Relaxed structures from a DFT study of a Si dangling bond (backed by two Ge and one O) near the interface of HfO2/SiO2 on Si0.75Ge0.25(001) strained to Si

They can include metastable forms and reference structures, such as a clean host or a free molecule. Learned potentials proposed many of the starting structures, and made any amorphous part.

A reaction's end (ClGe22H5Hf33O130Si100), relaxed in r2SCAN:
291
Lattice="10.8885 0 0 0 10.8885 0 1.0626 -0.3853 38.1647" pbc="T T T"
H 4.499 1.229 0.005
O 2.741 2.865 0.129
O 8.268 8.135 0.134
Si 4.022 3.875 0.248
Si 9.442 9.26 0.214
Si 1.563 1.763 0.327
Si 1.89 6.971 0.332
Si 4.019 9.253 0.281
Si 7.192 6.953 0.403
Si 7.497 1.823 0.491
Si 9.142 3.572 0.507
Ge 2.817 0.032 1.491
Si 0.179 8.105 1.529
Si 8.473 0.043 1.636
Si 5.66 2.778 1.626
Si 3.029 5.483 1.679
Ge 5.561 8.115 1.651
Ge 10.925 2.718 1.794
Ge 8.284 5.377 1.753
Si 4.272 1.351 2.931
Ge 1.525 4.176 3.024
Si 9.765 6.772 3
Si 1.501 9.502 2.952
Ge 6.981 9.593 2.966
Si 4.294 6.78 3.144
Si 9.724 1.266 3.192
Si 6.891 4.082 3.155
Si 5.582 0.021 4.377
Ge 2.906 2.701 4.367
Si 8.316 2.698 4.444
Ge 8.359 8.147 4.366
Si 2.879 8.192 4.382
Si 0.173 5.485 4.454
Si 5.62 5.451 4.538
Si 0.237 10.819 4.467
Si 1.56 1.341 5.813
Si 6.946 1.347 5.762
Si 4.23 4.074 5.797
Si 9.706 4.077 5.798
Si 1.539 6.837 5.767
Si 7.006 6.815 5.843
Si 4.256 9.534 5.78
Si 9.717 9.5 5.78
Ge 8.334 -0.013 7.143
Si 2.938 0.024 7.179
Ge 5.586 2.694 7.159
Si 11.073 2.712 7.17
Ge 2.881 5.462 7.168
Si 8.381 5.456 7.185
Ge 11.041 8.129 7.181
Si 5.626 8.181 7.181
Si 9.711 1.353 8.537
Si 4.266 1.352 8.601
Si 1.518 4.088 8.558
Ge 6.972 4.101 8.552
Si 4.289 6.801 8.556
Si 9.697 6.782 8.612
Ge 1.542 9.548 8.553
Si 6.985 9.521 8.571
Si 5.668 0.012 9.944
Si 11.012 -0.014 9.921
Si 2.924 2.778 9.913
Ge 8.335 2.684 9.96
Si 11.071 5.43 9.961
Si 5.607 5.452 9.955
Ge 2.936 8.157 9.966
Si 8.336 8.168 9.955
Si 1.529 1.38 11.144
Si 9.678 4.096 11.297
Si 1.537 6.79 11.339
Si 6.961 6.813 11.3
Si 4.349 9.544 11.298
Si 6.978 1.328 11.408
Si 4.286 4.098 11.37
Si 9.672 9.528 11.364
Ge 2.936 0.09 12.519
Ge 11.034 2.643 12.559
Si 2.954 5.519 12.716
Ge 8.311 5.459 12.706
Si 11.074 8.166 12.693
Si 8.315 -0.038 12.811
Si 5.639 2.716 12.774
Ge 5.659 8.175 12.76
Ge 1.542 4.056 13.897
Si 1.624 9.581 13.89
Si 4.266 1.314 14.087
Si 9.747 1.303 14.08
Si 9.722 6.833 14.089
Si 6.962 4.086 14.176
Si 4.215 6.895 14.199
Ge 7.013 9.508 14.362
Si 2.623 2.489 15.244
Si 10.899 5.198 15.244
Si 0.526 0.163 15.316
Si 8.692 2.954 15.335
Si 3.237 8.754 15.367
Si 5.033 10.402 15.413
Si 5.819 5.745 15.461
Si 8.235 7.818 15.638
O 1.55 1.363 15.757
O 9.797 4.088 15.812
O 7.045 6.735 15.899
H 0.781 5.809 16.347
O 3.058 3.292 16.585
O 8.161 2.179 16.675
O 11.17 10.233 16.723
H 5.271 -0.053 16.821
O 2.455 8.635 16.838
O 5.094 5.402 16.881
O 8.885 8.06 17.132
Si 1.259 9.351 17.695
Si 2.588 3.367 18.131
O 6.471 3.553 18.053
Si 7.85 2.71 18.172
O 1.062 3.961 18.239
O 10.021 5.894 18.168
Si 5.304 4.648 18.287
Si 9.773 7.483 18.371
O 11.205 8.236 18.393
O 2.681 1.886 18.748
O 9.222 3.452 18.664
O 3.82 4.206 18.805
Si 10.498 4.476 18.816
O 1.947 10.252 18.85
O 7.432 1.499 19.133
O 5.939 5.577 19.454
Si 2.06 0.746 19.692
O 8.991 7.726 19.8
O 0.561 1.275 20.055
O 6.662 10.067 20.147
Si 7.526 0.543 20.419
O 10.728 4.726 20.386
O 9.123 0.256 20.596
O 2.923 0.562 21.041
Si 6.388 5.189 20.965
Si 10.383 1.031 21.218
O 7.833 4.531 21.232
Si 9.196 7.988 21.391
Hf 5.999 8.797 21.48
O 5.288 4.154 21.597
O 6.387 6.66 21.671
O 10.371 8.949 21.739
O 7.075 1.208 21.812
O 3.253 5.753 21.823
Hf 9.715 4.46 21.993
O 4.146 8.228 22.035
O 10.026 2.414 22.063
O 9.325 6.578 22.246
O 7.86 8.571 22.223
O 2.857 3.136 22.326
O 1.549 7.692 22.31
Si 3.891 4.362 22.351
O 11.034 0.276 22.499
Si 3.014 7.182 22.528
O 5.389 10.277 22.741
Hf 3.152 1.029 22.95
O 11.293 4.81 23.304
Hf 0.693 9.231 23.282
Hf 7.584 6.636 23.497
O 2.583 9.951 23.451
Hf 6.58 0.846 23.701
O 4.907 1.957 23.746
O 1.591 1.808 23.89
O 3.842 4.598 24.009
O 6.471 5.006 23.978
Hf 10.435 1.536 24.121
O 8.861 4.861 24.112
O 8.409 1.979 24.168
O 3.348 7.206 24.203
O 5.88 7.615 24.196
Hf 1.847 3.824 24.33
Hf 4.438 9.192 24.289
O 11.462 7.827 24.818
Hf 10.431 6.03 24.892
O 8.732 7.452 24.948
O 10.637 10.597 24.895
Hf 5.041 5.921 25.141
O 6.221 10.143 25.056
O 3.719 0.333 25.215
Hf 7.503 3.604 25.172
O 11.003 3.07 25.416
O 1.382 5.478 25.622
O 6.583 1.669 25.709
Hf 4.545 2.196 25.88
O 2.72 3.007 26.055
O 5.588 4.01 26.091
Hf 2.156 7.316 26.164
O 3.718 8.769 26.189
O 6.702 6.271 26.48
O 3.761 6.025 26.662
O 8.603 9.769 26.682
O 9.794 5.995 26.766
Hf 6.818 -0.249 26.923
Hf 8.3 7.587 26.944
Hf 10.524 10.415 26.947
O 1.46 0.772 27.005
O 1.286 9.118 27.025
O 8 3.758 27.062
Hf 3.024 10.471 27.063
O 9.929 1.449 27.19
Hf 0.946 2.713 27.315
O 4.695 0.887 27.511
O 6.499 8.813 27.725
Hf 6.515 4.917 28.052
O 1.943 6.9 28.223
O 9.98 7.949 28.174
O 7.272 1.131 28.353
O 10.397 3.914 28.355
Hf 8.883 2.496 28.53
O 2.25 3.796 28.469
O 4.911 3.667 28.619
Hf 3.385 5.477 28.645
O 8.03 6.173 28.704
Hf 9.964 5.857 28.906
O 5.229 6.39 29.004
O 2.785 9.71 29.022
O 10.631 10.333 29.032
Hf 0.844 8.512 29.134
Hf 5.604 1.877 29.366
O 0.943 1.869 29.494
O 7.308 3.471 29.559
Hf 5.768 8.328 29.56
O 5.412 10.481 29.822
O 3.737 1.503 30.057
Hf 2.372 2.976 30.347
O 11.073 6.946 30.271
O 9.297 1.889 30.424
O 2.908 5.129 30.53
O 7.386 8.2 30.534
Hf 10.917 0.495 30.732
Hf 3.607 10.353 30.683
O 9.545 4.679 30.879
O 0.949 9.366 31.041
O 4.412 8.472 31.069
O 5.864 2.507 31.397
Hf 7.941 3.251 31.547
O 1.959 0.859 31.757
O 1.065 3.699 31.79
Si 10.59 4.518 32.092
Si 7.718 8.405 32.102
O 3.511 3.393 32.209
O 7.075 4.935 32.218
Hf 11.174 7.883 32.301
O 9.897 0.08 32.412
O 2.401 7.229 32.434
O 9.182 7.848 32.362
O 7.471 9.954 32.472
Hf 2.525 5.199 32.605
Si 4.838 2.617 32.665
O 7.831 1.708 32.774
O 11.247 5.825 32.763
O 6.511 7.592 32.924
O 3.224 9.848 32.876
O 4.268 1.137 33.049
Si 8.43 0.246 33.064
Si 2.759 0.488 33.149
O 4.724 5.954 33.094
O 9.772 3.603 33.193
Si 6.375 5.938 33.24
Hf 4.055 7.962 33.159
O 5.427 3.363 33.993
O 11.193 8.72 34.102
O 1.923 0.797 34.459
O 2.426 5.165 34.569
O 8.322 0.073 34.69
O 7.182 5.82 34.655
Si 10.008 3.461 34.852
O 3.394 7.566 34.999
O 11.532 2.916 35.199
O 8.825 2.527 35.387
O 9.657 4.934 35.397
O 9.237 7.474 35.401
O 3.511 2.524 35.49
Si 5.133 2.808 35.515
Si 10.742 8.128 35.526
O 6.248 1.601 35.574
Si 1.965 1.977 35.578
Si 8.484 6.055 35.608
Si 2.408 6.403 35.607
Si 7.852 1.26 35.677
O 11.794 6.951 35.879
Cl 6.026 9.227 36.625
O 5.448 3.756 36.806
O 10.804 9.188 36.788
O 1.837 1.287 37.038
O 2.781 5.797 37.079
O 7.878 5.936 37.112
O 8.159 0.821 37.19
H 10.706 3.623 37.354
H 5.739 0.695 37.467
O 3.889 7.849 38.056

A reaction's end (ClGe22H5Hf33O130Si100), relaxed in r2SCAN:
291
Lattice="10.8885 0 0 0 10.8885 0 1.0626 -0.3853 38.1647" pbc="T T T"
O 2.828 2.746 0.092
O 8.284 8.134 0.138
Si 4.03 3.849 0.23
Si 9.46 9.258 0.208
Si 1.575 1.735 0.338
Si 1.975 7.049 0.296
Si 4.046 9.366 0.321
Si 7.177 6.98 0.413
Si 7.5 1.805 0.53
Si 9.13 3.575 0.517
Si 0.228 8.133 1.513
Ge 2.795 0.038 1.562
Si 5.656 2.766 1.625
Si 3.052 5.498 1.642
Si 8.505 0.038 1.655
Ge 8.278 5.392 1.749
Ge 5.566 8.164 1.664
Ge 0.056 2.746 1.782
Si 4.272 1.361 2.949
Ge 1.545 4.204 3.009
Si 9.79 6.785 2.974
Si 1.492 9.513 2.994
Ge 7.004 9.605 2.987
Si 6.895 4.086 3.15
Si 4.313 6.787 3.13
Si 9.753 1.285 3.192
Si 5.596 0.034 4.386
Ge 2.917 2.727 4.37
Si 8.328 2.707 4.439
Si 0.185 5.5 4.444
Si 2.892 8.189 4.384
Ge 8.387 8.154 4.365
Si 5.63 5.46 4.535
Si 0.238 10.836 4.493
Si 1.573 1.362 5.819
Si 6.958 1.362 5.766
Si 4.24 4.093 5.803
Si 9.718 4.089 5.79
Si 1.547 6.845 5.77
Si 7.024 6.823 5.837
Si 4.268 9.54 5.78
Si 9.721 9.513 5.794
Si 2.951 0.036 7.179
Ge 8.337 -0.002 7.152
Ge 5.596 2.709 7.161
Si 11.081 2.727 7.172
Ge 2.888 5.474 7.175
Si 8.394 5.466 7.183
Ge 11.052 8.141 7.186
Si 5.641 8.189 7.178
Si 9.72 1.365 8.538
Si 4.278 1.363 8.601
Si 1.526 4.099 8.563
Ge 6.984 4.114 8.553
Si 4.3 6.813 8.557
Si 9.707 6.792 8.613
Si 6.991 9.53 8.576
Ge 1.554 9.561 8.555
Si 5.675 0.022 9.949
Si 11.021 -0.003 9.922
Si 2.933 2.787 9.914
Ge 8.343 2.695 9.962
Si 11.08 5.442 9.964
Si 5.617 5.463 9.957
Ge 2.947 8.17 9.968
Si 8.345 8.178 9.956
Si 1.538 1.39 11.145
Si 9.686 4.107 11.299
Si 1.547 6.801 11.34
Si 6.969 6.824 11.302
Si 4.357 9.555 11.302
Si 6.987 1.338 11.41
Si 4.295 4.108 11.37
Si 9.68 9.539 11.365
Ge 2.943 0.101 12.522
Ge 11.042 2.653 12.559
Si 2.962 5.528 12.716
Ge 8.319 5.47 12.707
Si 11.082 8.176 12.694
Si 8.323 -0.029 12.812
Si 5.646 2.726 12.775
Ge 5.667 8.184 12.763
Ge 1.549 4.065 13.898
Si 1.631 9.59 13.891
Si 4.273 1.324 14.09
Si 9.755 1.313 14.08
Si 9.73 6.843 14.091
Si 6.969 4.096 14.175
Si 4.222 6.903 14.2
Ge 7.02 9.517 14.364
Si 2.628 2.497 15.244
Si 10.907 5.207 15.245
Si 0.533 0.172 15.317
Si 8.699 2.964 15.333
Si 3.243 8.761 15.368
Si 5.039 10.41 15.416
Si 5.826 5.752 15.462
Si 8.24 7.827 15.639
O 1.557 1.371 15.761
O 9.804 4.097 15.814
O 7.051 6.743 15.901
H 0.789 5.817 16.35
O 3.062 3.304 16.585
O 8.164 2.189 16.671
O 11.174 10.239 16.723
H 5.276 -0.046 16.824
O 2.458 8.638 16.838
O 5.103 5.406 16.885
O 8.888 8.066 17.135
Si 1.261 9.354 17.694
Si 2.592 3.372 18.131
O 6.474 3.553 18.062
Si 7.855 2.713 18.17
O 1.066 3.964 18.244
O 10.026 5.898 18.17
Si 5.308 4.651 18.289
Si 9.776 7.487 18.372
O 11.206 8.242 18.396
O 2.689 1.89 18.743
O 9.226 3.455 18.665
O 3.823 4.211 18.807
Si 10.501 4.479 18.817
O 1.951 10.255 18.848
O 7.443 1.494 19.123
O 5.94 5.578 19.46
Si 2.065 0.751 19.686
O 8.991 7.724 19.802
O 0.566 1.283 20.047
O 6.673 10.063 20.139
Si 7.535 0.54 20.409
O 10.727 4.728 20.389
O 9.132 0.254 20.593
O 2.926 0.564 21.035
Si 6.386 5.184 20.97
Si 10.392 1.03 21.212
O 7.831 4.527 21.238
Si 9.193 7.984 21.393
Hf 6.003 8.794 21.468
O 5.288 4.148 21.602
O 6.384 6.654 21.68
O 10.366 8.947 21.741
O 7.081 1.207 21.801
O 3.255 5.747 21.824
Hf 9.714 4.46 21.994
O 4.153 8.222 22.049
O 10.029 2.411 22.061
O 7.856 8.567 22.223
O 2.848 3.135 22.327
O 9.322 6.576 22.25
O 1.553 7.69 22.303
Si 3.89 4.355 22.355
O 11.051 0.276 22.488
Si 3.015 7.175 22.529
O 5.397 10.271 22.728
Hf 3.143 1.025 22.946
O 11.289 4.811 23.308
Hf 0.693 9.224 23.277
O 2.583 9.946 23.447
Hf 7.581 6.631 23.502
Hf 6.579 0.848 23.687
O 4.902 1.953 23.73
O 1.588 1.806 23.896
O 3.841 4.588 24.014
O 6.472 5 23.991
Hf 10.431 1.538 24.11
O 8.858 4.857 24.117
O 8.406 1.983 24.165
O 3.346 7.193 24.203
O 5.881 7.605 24.213
Hf 1.841 3.822 24.333
Hf 4.442 9.185 24.277
O 11.457 7.816 24.812
Hf 10.425 6.022 24.903
O 10.618 10.591 24.874
O 8.724 7.442 24.962
O 6.227 10.143 25.04
O 3.722 0.329 25.204
Hf 7.5 3.601 25.183
Hf 5.039 5.913 25.152
O 10.994 3.068 25.415
O 1.377 5.471 25.63
O 6.578 1.669 25.699
Hf 4.538 2.198 25.862
O 2.713 3.004 26.058
O 5.582 4.002 26.101
Hf 2.162 7.309 26.157
O 3.713 8.769 26.173
O 6.694 6.268 26.509
O 3.766 6.018 26.672
O 8.595 9.747 26.694
O 9.773 5.98 26.778
Hf 6.816 -0.25 26.907
Hf 10.52 10.413 26.922
O 1.45 0.766 26.989
Hf 8.295 7.575 26.958
O 1.28 9.114 27.006
O 7.982 3.76 27.081
Hf 3.023 10.468 27.051
O 9.908 1.442 27.173
Hf 0.943 2.711 27.317
O 4.677 0.902 27.502
O 6.441 8.838 27.725
Hf 6.507 4.928 28.085
O 1.957 6.902 28.208
O 9.976 7.925 28.181
O 7.251 1.126 28.348
O 10.38 3.904 28.366
Hf 8.865 2.487 28.517
O 2.233 3.807 28.471
O 4.9 3.699 28.656
Hf 3.393 5.479 28.663
O 8.023 6.175 28.75
Hf 9.964 5.847 28.922
O 5.229 6.432 29.045
O 2.818 9.679 29
O 10.625 10.321 28.996
Hf 0.85 8.494 29.104
Hf 5.572 1.855 29.364
O 0.921 1.867 29.456
O 7.299 3.452 29.576
Hf 5.763 8.392 29.585
O 5.381 10.518 29.832
O 3.692 1.504 30.045
O 11.121 6.92 30.251
O 9.283 1.849 30.416
Hf 2.342 2.985 30.355
O 7.497 8.47 30.416
O 2.884 5.122 30.535
Hf 10.9 0.492 30.674
Hf 3.551 10.358 30.696
O 9.519 4.657 30.918
O 0.978 9.381 30.981
O 4.469 8.55 31.155
O 5.86 2.404 31.405
Hf 7.933 3.198 31.544
O 1.867 0.922 31.735
O 1.051 3.696 31.807
Si 7.84 8.292 31.967
Si 10.577 4.512 32.127
O 3.532 3.404 32.191
O 9.299 7.813 32.223
O 7 4.787 32.268
Hf 11.301 7.889 32.288
O 9.901 -0.019 32.387
O 2.403 7.214 32.402
Hf 2.53 5.21 32.621
Si 4.806 2.549 32.651
O 6.663 7.426 32.657
O 7.522 9.815 32.686
O 7.84 1.629 32.774
O 11.241 5.824 32.777
O 2.976 9.82 32.809
O 4.17 1.074 32.972
Si 8.532 0.25 33.144
Si 2.638 0.475 33.124
O 9.76 3.582 33.228
Si 6.365 5.898 33.218
O 4.721 6.017 33.165
Hf 4.033 8.038 33.274
H 6.751 9.726 33.396
O 5.411 3.241 33.998
O 11.175 8.685 34.103
O 1.84 0.81 34.45
O 2.367 5.11 34.585
O 7.143 5.845 34.647
Cl 5.515 9.502 34.641
O 8.373 0.091 34.751
Si 9.965 3.464 34.895
O 3.199 7.552 34.999
O 11.48 2.905 35.255
O 8.766 2.54 35.432
O 9.596 4.942 35.413
O 9.169 7.5 35.376
O 3.473 2.49 35.49
Si 5.098 2.753 35.536
Si 10.696 8.099 35.522
Si 1.923 1.96 35.599
Si 8.434 6.074 35.613
Si 2.295 6.353 35.617
O 6.215 1.552 35.682
Si 7.824 1.255 35.751
O 11.666 6.858 35.893
O 5.418 3.759 36.783
O 10.799 9.171 36.772
O 1.828 1.256 37.055
O 2.744 5.825 37.092
O 7.83 5.984 37.118
O 8.145 0.77 37.242
H 5.81 9.597 37.339
H 10.674 3.622 37.357
O 4.018 7.875 37.957

A reaction's end (ClGe22H5Hf33O130Si100), relaxed in r2SCAN:
291
Lattice="10.8885 0 0 0 10.8885 0 1.0626 -0.3853 38.1647" pbc="T T T"
O 2.842 2.732 0.09
Si 4.036 3.841 0.238
O 8.422 8.007 0.166
Si 9.496 9.229 0.221
Si 1.568 1.749 0.331
Si 1.905 6.949 0.341
Si 3.898 9.376 0.283
Si 7.213 6.952 0.389
Si 7.501 1.814 0.502
Si 9.124 3.585 0.511
Ge 5.569 8.206 1.534
Si 8.496 0.027 1.619
Ge 2.746 0.052 1.592
Si 5.656 2.748 1.625
Si 0.211 8.095 1.558
Si 3.041 5.452 1.67
Ge 10.934 2.751 1.772
Ge 8.248 5.369 1.774
Ge 6.981 9.604 2.947
Si 4.26 1.356 2.952
Ge 1.529 4.181 3.034
Si 9.755 6.768 2.998
Si 1.478 9.491 3.015
Si 4.321 6.823 3.066
Si 9.74 1.274 3.168
Si 6.874 4.062 3.164
Si 5.585 0.022 4.376
Ge 2.904 2.71 4.383
Si 8.321 2.689 4.437
Si 2.9 8.181 4.378
Ge 8.349 8.15 4.356
Si 0.168 5.489 4.455
Si 5.611 5.479 4.505
Si 0.214 10.828 4.489
Si 1.556 1.345 5.822
Si 6.947 1.348 5.761
Si 4.226 4.105 5.787
Si 9.704 4.074 5.794
Si 1.543 6.838 5.762
Si 7.002 6.817 5.834
Si 4.263 9.532 5.78
Si 9.693 9.507 5.786
Ge 5.585 2.713 7.143
Si 2.939 0.024 7.177
Ge 8.32 -0.01 7.155
Si 11.069 2.716 7.175
Ge 2.874 5.468 7.175
Si 8.378 5.459 7.177
Ge 11.039 8.137 7.17
Si 5.627 8.181 7.182
Si 9.706 1.356 8.54
Ge 6.971 4.107 8.549
Si 4.267 1.363 8.589
Si 1.514 4.09 8.562
Si 4.285 6.806 8.558
Si 9.697 6.786 8.603
Si 6.978 9.521 8.578
Ge 1.539 9.552 8.551
Si 5.661 0.02 9.943
Si 11.01 -0.011 9.921
Si 2.922 2.781 9.911
Ge 8.33 2.689 9.96
Si 11.066 5.436 9.959
Si 5.605 5.456 9.954
Ge 2.932 8.162 9.967
Si 8.336 8.17 9.953
Si 1.527 1.383 11.143
Si 9.674 4.102 11.297
Si 1.534 6.794 11.339
Si 6.959 6.816 11.299
Si 4.343 9.552 11.297
Si 6.974 1.332 11.408
Si 4.283 4.101 11.368
Si 9.67 9.531 11.364
Ge 2.931 0.095 12.521
Ge 11.032 2.648 12.556
Si 2.951 5.522 12.714
Ge 8.307 5.463 12.707
Si 11.071 8.169 12.694
Si 8.312 -0.035 12.809
Si 5.636 2.72 12.774
Ge 5.656 8.181 12.757
Ge 1.54 4.059 13.897
Si 1.62 9.584 13.89
Si 4.263 1.318 14.088
Si 9.745 1.306 14.078
Si 9.72 6.836 14.089
Si 6.959 4.089 14.176
Si 4.213 6.899 14.197
Ge 7.011 9.511 14.361
Si 2.619 2.491 15.244
Si 10.896 5.2 15.244
Si 0.523 0.166 15.316
Si 8.689 2.956 15.334
Si 3.235 8.757 15.366
Si 5.03 10.405 15.413
Si 5.816 5.747 15.461
Si 8.232 7.821 15.638
O 1.546 1.366 15.757
O 9.794 4.09 15.811
O 7.042 6.739 15.899
H 0.779 5.811 16.347
O 3.056 3.294 16.586
O 8.159 2.181 16.674
O 11.167 10.236 16.723
H 5.268 -0.051 16.821
O 2.453 8.637 16.837
O 5.093 5.402 16.882
O 8.882 8.062 17.133
Si 1.256 9.352 17.695
Si 2.585 3.368 18.132
O 6.467 3.55 18.055
Si 7.848 2.71 18.172
O 1.06 3.962 18.239
O 10.019 5.895 18.168
Si 5.302 4.648 18.287
Si 9.771 7.484 18.372
O 11.202 8.238 18.393
O 2.678 1.888 18.749
O 9.219 3.453 18.663
O 3.817 4.208 18.806
Si 10.495 4.477 18.816
O 1.946 10.254 18.849
O 7.434 1.497 19.132
O 5.939 5.576 19.454
Si 2.058 0.746 19.693
O 8.99 7.727 19.801
O 0.559 1.273 20.057
O 6.661 10.066 20.148
Si 7.525 0.543 20.419
O 10.726 4.726 20.386
O 9.121 0.254 20.6
O 2.922 0.561 21.041
Si 6.388 5.187 20.965
Si 10.382 1.028 21.221
O 7.833 4.529 21.232
Si 9.196 7.987 21.393
Hf 5.999 8.795 21.481
O 5.287 4.153 21.597
O 6.388 6.658 21.672
O 10.371 8.947 21.741
O 7.073 1.208 21.812
O 3.253 5.751 21.823
Hf 9.715 4.458 21.994
O 4.146 8.226 22.037
O 10.026 2.413 22.065
O 9.324 6.576 22.246
O 7.859 8.57 22.224
O 2.857 3.134 22.327
O 1.549 7.69 22.312
Si 3.892 4.36 22.352
O 11.032 0.273 22.502
Si 3.014 7.179 22.529
O 5.389 10.275 22.742
Hf 3.152 1.026 22.95
O 11.293 4.808 23.305
Hf 0.693 9.228 23.284
Hf 7.584 6.634 23.498
O 2.583 9.949 23.452
Hf 6.58 0.843 23.702
O 4.906 1.954 23.748
O 1.591 1.805 23.89
O 3.842 4.596 24.009
O 6.472 5.004 23.978
Hf 10.436 1.532 24.124
O 8.861 4.859 24.113
O 8.41 1.976 24.169
O 3.348 7.204 24.204
O 5.88 7.613 24.198
Hf 1.848 3.821 24.33
Hf 4.437 9.19 24.29
O 11.463 7.824 24.82
Hf 10.432 6.027 24.892
O 8.733 7.449 24.949
O 10.639 10.594 24.898
Hf 5.042 5.918 25.142
O 6.222 10.14 25.057
O 3.719 0.329 25.218
Hf 7.503 3.601 25.172
O 11.004 3.067 25.418
O 1.383 5.475 25.622
O 6.584 1.666 25.709
Hf 4.546 2.192 25.883
O 2.72 3.004 26.055
O 5.589 4.007 26.091
Hf 2.157 7.312 26.166
O 3.719 8.766 26.191
O 6.704 6.267 26.48
O 3.762 6.022 26.663
O 8.604 9.766 26.684
O 9.796 5.992 26.767
Hf 6.818 -0.253 26.924
Hf 8.302 7.583 26.945
O 1.461 0.769 27.009
O 1.286 9.115 27.028
Hf 10.524 10.412 26.951
O 8.001 3.753 27.062
Hf 3.025 10.467 27.066
O 9.931 1.446 27.19
Hf 0.946 2.709 27.314
O 4.697 0.881 27.513
O 6.501 8.808 27.725
Hf 6.516 4.912 28.052
O 1.943 6.896 28.225
O 9.981 7.945 28.176
O 7.273 1.126 28.353
O 10.398 3.909 28.356
Hf 8.884 2.492 28.531
O 2.251 3.79 28.47
O 4.912 3.661 28.617
Hf 3.385 5.473 28.645
O 8.031 6.169 28.705
Hf 9.966 5.853 28.907
O 5.232 6.384 29.004
O 2.784 9.706 29.025
O 10.63 10.331 29.037
Hf 0.844 8.509 29.136
Hf 5.606 1.873 29.367
O 0.941 1.863 29.502
O 7.309 3.466 29.558
Hf 5.773 8.321 29.561
O 5.416 10.474 29.822
O 3.739 1.496 30.056
Hf 2.374 2.969 30.347
O 11.076 6.941 30.273
O 9.294 1.884 30.426
O 2.91 5.124 30.53
O 7.393 8.2 30.535
Hf 10.916 0.491 30.742
Hf 3.612 10.348 30.684
O 9.549 4.675 30.878
O 0.944 9.362 31.046
O 4.415 8.463 31.065
O 5.863 2.507 31.397
Hf 7.943 3.247 31.545
O 1.964 0.851 31.762
O 1.068 3.692 31.79
Si 10.593 4.51 32.092
Si 7.724 8.408 32.103
O 3.51 3.385 32.205
O 7.084 4.936 32.209
Hf 11.18 7.875 32.302
O 9.895 0.094 32.431
O 2.405 7.222 32.437
O 9.188 7.853 32.367
O 7.475 9.956 32.473
Hf 2.528 5.191 32.603
Si 4.839 2.615 32.668
O 7.821 1.711 32.779
O 11.25 5.816 32.767
O 6.517 7.593 32.924
O 3.235 9.842 32.874
Si 8.423 0.252 33.076
O 4.274 1.135 33.056
O 4.734 5.95 33.083
Si 2.767 0.481 33.153
O 9.775 3.589 33.189
Si 6.384 5.937 33.232
Hf 4.063 7.954 33.156
O 5.419 3.371 33.994
O 11.22 8.718 34.1
O 1.931 0.781 34.465
O 2.448 5.147 34.567
O 7.201 5.819 34.643
O 8.285 0.084 34.701
Si 10.011 3.443 34.848
O 3.421 7.544 34.999
O 11.529 2.896 35.2
O 8.821 2.525 35.39
O 9.675 4.923 35.387
O 9.272 7.458 35.379
O 3.496 2.54 35.488
Si 5.116 2.83 35.522
Si 10.778 8.113 35.52
O 6.233 1.64 35.611
Si 1.965 1.963 35.582
Si 8.508 6.044 35.591
Si 2.434 6.383 35.606
Si 7.826 1.276 35.69
O 11.819 6.929 35.866
H 8.092 8.927 36.636
Cl 5.337 9.864 36.613
O 5.424 3.797 36.804
O 10.837 9.162 36.791
O 1.84 1.274 37.044
O 2.794 5.785 37.083
O 7.898 5.949 37.093
O 8.124 0.843 37.205
H 7.885 9.394 37.169
H 10.67 3.641 37.353
O 3.904 7.829 38.075
